Relaxed structures from a DFT study of the aqueous equilibrium [Cu(C6H6O7)(H2O)3] ⇌ [Cu(C6H5O7)(H2O)3]⁻ + H⁺; ligand, in any protonation state: citrate

They can include metastable forms and fragments. Learned potentials proposed many of the starting structures.

A dissolved species (6 C, 1 Cu, 9 H and 9 O atoms, charge -1, doublet), relaxed in B3LYP-D4 in a continuum of water:
25
pbc="F F F"
Cu -0.534 -0.344 -1.252
O 0.776 -0.202 2.983
C 0.564 -0.025 1.586
C -0.916 0.425 1.409
C -1.936 -0.679 1.121
O -2.039 -1.054 -0.109
O -2.622 -1.162 2.038
C 1.535 1.082 1.103
C 1.618 1.551 -0.358
O 0.841 1.103 -1.274
O 2.482 2.418 -0.596
C 0.969 -1.363 0.9
O 0.675 -1.542 -0.331
O 1.618 -2.178 1.573
H -1.184 0.934 2.343
H -0.991 1.177 0.612
H 2.555 0.783 1.389
H 1.305 1.983 1.695
O -1.817 0.905 -2.213
O -0.345 -1.566 -3.094
H -2.607 0.461 -2.564
H -0.39 -1.053 -3.917
H 1.357 -0.984 3.064
H -1.416 1.364 -2.97
H 0.503 -2.036 -3.137

A dissolved species (6 C, 1 Cu, 11 H and 10 O atoms, charge -1, doublet), relaxed in B3LYP-D4 in a continuum of water:
28
pbc="F F F"
Cu 0.767 0.637 1.251
O -0.179 0.747 -0.832
C -0.516 -0.628 -1.041
C 0.751 -1.371 -1.483
C 1.988 -1.369 -0.58
O 2.06 -0.617 0.46
O 2.932 -2.109 -0.917
C -1.591 -0.715 -2.136
C -2.863 0.082 -1.817
O -3.949 -0.303 -2.314
O -2.731 1.117 -1.085
C -1.045 -1.259 0.284
O -0.644 -0.732 1.382
O -1.796 -2.244 0.234
H 0.501 -2.422 -1.688
H 1.078 -0.938 -2.443
H -1.849 -1.761 -2.344
H -1.165 -0.292 -3.062
O 2.185 2.119 1.111
O -0.492 2.014 2.114
O 1.577 0.146 3.431
H -1.067 1.201 -0.81
H 1.837 2.988 0.85
H 2.852 1.895 0.441
H -0.442 2.899 1.714
H -1.418 1.738 2.005
H 0.903 -0.345 3.925
H 2.316 -0.477 3.351

A dissolved species (6 C, 1 Cu, 11 H and 10 O atoms, charge -1, doublet), relaxed in B3LYP-D4 in a continuum of water:
28
pbc="F F F"
Cu 0.756 0.638 1.256
O -0.205 0.752 -0.819
C -0.51 -0.628 -1.045
C 0.773 -1.335 -1.503
C 2.012 -1.317 -0.604
O 2.069 -0.584 0.449
O 2.974 -2.026 -0.958
C -1.588 -0.727 -2.135
C -2.877 0.035 -1.799
O -3.957 -0.371 -2.292
O -2.765 1.066 -1.057
C -1.017 -1.289 0.274
O -0.628 -0.762 1.377
O -1.741 -2.294 0.215
H 0.547 -2.388 -1.723
H 1.085 -0.879 -2.458
H -1.822 -1.775 -2.357
H -1.178 -0.281 -3.057
O 2.136 2.158 1.112
O -0.532 1.968 2.144
O 1.617 0.145 3.411
H -1.104 1.184 -0.788
H 1.794 2.96 0.681
H 2.885 1.872 0.563
H -0.394 2.894 1.884
H -1.451 1.767 1.9
H 0.906 -0.168 3.993
H 2.215 -0.615 3.334

A dissolved species with 12 outer waters (6 C, 1 Cu, 35 H and 22 O atoms, charge -1, doublet), relaxed in B3LYP-D4 in a continuum of water:
64
pbc="F F F"
Cu 1.578 0.97 0.669
O 0.462 0.707 -1.382
C 0.114 -0.681 -1.346
C 1.348 -1.498 -1.746
C 2.66 -1.317 -0.984
O 2.813 -0.397 -0.105
O 3.592 -2.094 -1.278
C -1.03 -0.941 -2.34
C -2.271 -0.098 -2.056
O -3.411 -0.607 -2.231
O -2.089 1.098 -1.67
C -0.315 -1.067 0.101
O 0.25 -0.443 1.06
O -1.168 -1.953 0.286
H 1.098 -2.569 -1.712
H 1.577 -1.27 -2.799
H -1.287 -2.004 -2.363
H -0.669 -0.662 -3.344
O 2.895 2.394 0.099
O 0.308 2.285 1.513
O 2.614 0.867 2.831
H -0.408 1.186 -1.444
H 2.61 3.289 0.41
H 2.884 2.404 -0.893
H 0.549 3.226 1.388
H -0.661 2.151 1.287
H 1.975 0.295 3.316
H 3.416 0.319 2.668
O -2.844 -0.623 2.179
H -3.777 -0.791 1.902
H -2.303 -1.219 1.622
O 4.696 -0.655 1.862
H 5.5 -0.153 1.659
H 4.153 -0.616 1.038
O -2.245 1.804 0.998
H -2.461 0.955 1.46
H -2.28 1.573 0.044
O 2.608 1.967 -2.56
H 1.791 1.464 -2.338
H 2.314 2.693 -3.13
O -5.44 -1.002 1.315
H -5.492 -0.397 0.531
H -6.097 -0.662 1.941
O 0.557 -0.767 3.754
H 0.26 -0.749 2.815
H -0.136 -0.302 4.245
O 2.999 3.454 3.618
H 2.86 2.499 3.394
H 2.524 3.59 4.452
O -5.441 0.595 -0.908
H -4.689 0.215 -1.436
H -5.146 1.485 -0.663
O -3.784 -3.202 -2.909
H -4.708 -3.389 -2.688
H -3.653 -2.246 -2.676
O 3.31 -4.021 -3.209
H 3.411 -3.324 -2.515
H 4.205 -4.364 -3.346
O -1.993 -4.289 -1.038
H -2.64 -3.967 -1.704
H -1.667 -3.469 -0.614
O 1.885 4.536 1.404
H 1.989 5.492 1.293
H 2.299 4.297 2.275

A dissolved species with 12 outer waters (6 C, 1 Cu, 35 H and 22 O atoms, charge -1, doublet), relaxed in B3LYP-D4 in a continuum of water:
64
pbc="F F F"
Cu 1.849 0.795 0.095
O 0.736 0.626 -1.913
C 0.208 -0.701 -1.848
C 1.328 -1.672 -2.239
C 2.633 -1.672 -1.441
O 2.905 -0.755 -0.586
O 3.44 -2.594 -1.676
C -0.984 -0.826 -2.811
C -2.113 0.151 -2.482
O -3.305 -0.209 -2.661
O -1.78 1.303 -2.054
C -0.253 -1.018 -0.396
O 0.367 -0.421 0.55
O -1.173 -1.828 -0.197
H 0.94 -2.701 -2.226
H 1.611 -1.461 -3.284
H -1.367 -1.853 -2.824
H -0.626 -0.589 -3.827
O 3.371 2.085 -0.221
O 0.745 2.41 0.626
O 2.727 0.555 2.444
H -0.066 1.21 -1.928
H 3.372 2.721 0.524
H 4.287 1.684 -0.223
H 1.123 2.882 1.395
H -0.22 2.222 0.786
H 2.033 -0.005 2.866
H 3.491 -0.035 2.272
O 2.935 -4.51 -3.576
H 3.728 -5.066 -3.585
H 3.117 -3.823 -2.889
O 2.769 3.249 2.314
H 2.847 2.308 2.602
H 3.067 3.797 3.054
O -5.275 1.048 -1.182
H -4.538 0.71 -1.747
H -4.925 1.847 -0.724
O -2.737 -0.506 1.696
H -3.671 -0.659 1.409
H -2.195 -1.104 1.135
O 4.774 -0.993 1.338
H 5.113 -1.876 1.544
H 4.135 -1.104 0.588
O -1.897 1.895 0.625
H -2.184 1.054 1.061
H -1.881 1.671 -0.336
O -4.348 -2.551 -1.54
H -4.712 -2.136 -0.733
H -3.921 -1.799 -2.006
O -4.317 3.183 0.34
H -3.415 2.815 0.509
H -4.163 4.011 -0.14
O -5.226 -0.922 0.644
H -5.339 -0.157 0.013
H -6.045 -0.974 1.158
O -1.796 -0.225 4.24
H -1.827 0.723 4.439
H -2.216 -0.312 3.348
O 0.647 -1.084 3.194
H 0.415 -0.974 2.245
H -0.147 -0.75 3.67
O 5.833 1.028 -0.169
H 6.45 1.611 0.299
H 5.668 0.274 0.444

A dissolved species with 12 outer waters (6 C, 1 Cu, 37 H and 23 O atoms, charge -1, doublet), relaxed in B3LYP-D4 in a continuum of water:
67
pbc="F F F"
Cu 1.007 0.335 0.696
O -0.612 0.748 -0.502
C -0.252 1.019 -1.876
C -0.957 2.308 -2.354
C -0.789 3.498 -1.412
O -1.069 3.25 -0.177
O -0.431 4.606 -1.84
C -0.718 -0.157 -2.762
C -0.386 -1.529 -2.185
O -1.307 -2.15 -1.588
O 0.795 -1.973 -2.299
C 1.285 1.204 -1.954
O 1.955 0.981 -0.877
O 1.802 1.553 -3.02
H -2.037 2.097 -2.406
H -0.606 2.553 -3.362
H -1.806 -0.077 -2.877
H -0.25 -0.046 -3.75
O 1.612 -1.925 0.28
O 0.856 2.802 1.633
O 2.717 0.352 1.821
O -0.151 -0.221 2.225
H -0.943 1.631 -0.143
H 1.378 -2.106 -0.66
H 2.593 -2.039 0.341
H 0.506 2.9 2.53
H 0.155 3.146 1.03
H 3.175 1.215 1.654
H 2.463 0.376 2.777
H -0.125 -1.21 2.331
H -1.12 0.006 2.098
O 4.332 -2.22 0.306
H 4.713 -1.873 1.126
H 4.455 -1.494 -0.362
O -2.731 0.267 1.871
H -3.247 -0.073 2.618
H -2.999 -0.289 1.083
O 2.882 -1.06 -3.782
H 2.101 -1.397 -3.271
H 2.672 -0.115 -3.888
O 0.073 -2.902 2.187
H 0.542 -3.361 2.9
H 0.753 -2.702 1.486
O -3.592 2.717 0.826
H -3.336 1.893 1.299
H -2.742 3.02 0.438
O 1.593 0.358 4.316
H 1.534 1.239 4.715
H 0.771 0.258 3.789
O -3.45 -1.139 -0.296
H -2.658 -1.417 -0.824
H -3.835 -1.989 0.024
O -1.483 -4.19 0.224
H -0.986 -3.85 0.999
H -1.316 -3.514 -0.477
O 4.393 -0.239 -1.539
H 4.013 -0.634 -2.357
H 3.644 0.304 -1.208
O -4.658 1.178 -1.299
H -4.292 0.312 -1.016
H -4.336 1.795 -0.605
O 3.551 2.877 1.287
H 3.999 3.353 2.003
H 2.59 3.068 1.407
O -4.144 -3.675 0.589
H -3.187 -3.933 0.527
H -4.356 -3.717 1.534

A dissolved species with 12 outer waters (6 C, 1 Cu, 37 H and 23 O atoms, charge -1, doublet), relaxed in B3LYP-D4 in a continuum of water:
67
pbc="F F F"
Cu -0.282 -0.862 0.845
O -1.407 -0.644 -0.876
C -0.615 -0.594 -2.084
C -0.865 0.738 -2.836
C -0.914 1.973 -1.941
O -1.728 1.892 -0.95
O -0.218 2.975 -2.195
C -1.034 -1.763 -2.988
C -0.985 -3.125 -2.302
O -2.026 -3.826 -2.269
O 0.126 -3.481 -1.795
C 0.883 -0.684 -1.699
O 1.167 -0.731 -0.447
O 1.738 -0.668 -2.593
H -1.851 0.669 -3.321
H -0.106 0.853 -3.617
H -2.05 -1.567 -3.352
H -0.359 -1.787 -3.858
O -0.077 -3.227 0.87
O -0.207 1.522 1.324
O 1.011 -0.982 2.471
O -1.924 -0.917 1.949
H -1.797 0.277 -0.759
H 0.024 -3.444 -0.091
H 0.784 -3.418 1.27
H -0.728 1.584 2.155
H -0.793 1.851 0.61
H 1.892 -0.618 2.194
H 0.706 -0.41 3.194
H -2.075 -1.806 2.368
H -1.952 -0.217 2.65
O 3.225 0.008 1.196
H 2.688 -0.304 0.432
H 2.988 0.971 1.248
O 2.297 2.57 1.195
H 1.361 2.26 1.278
H 2.389 2.83 0.24
O -2.789 4.022 0.367
H -2.094 4.683 0.506
H -2.353 3.294 -0.144
O -2.148 -3.498 2.632
H -1.4 -3.62 2.001
H -1.802 -3.777 3.494
O 0.488 -6.165 -1.349
H -0.385 -6.555 -1.193
H 0.305 -5.205 -1.508
O -1.88 1.276 3.5
H -2.608 1.926 3.3
H -1.666 1.371 4.439
O -3.736 3.062 2.743
H -3.405 3.411 1.875
H -4.599 2.668 2.546
O 3.931 1.022 -2.408
H 4.539 0.742 -1.686
H 3.225 0.338 -2.434
O 2.502 3.176 -1.456
H 1.586 3.068 -1.786
H 3.011 2.414 -1.83
O 2.78 4.609 2.964
H 3.312 4.216 3.672
H 2.619 3.868 2.33
O 5.557 0.225 -0.265
H 4.795 0.135 0.358
H 6.079 0.964 0.084
O -4.477 -2.831 -2.905
H -3.579 -3.192 -2.688
H -5.091 -3.543 -2.675
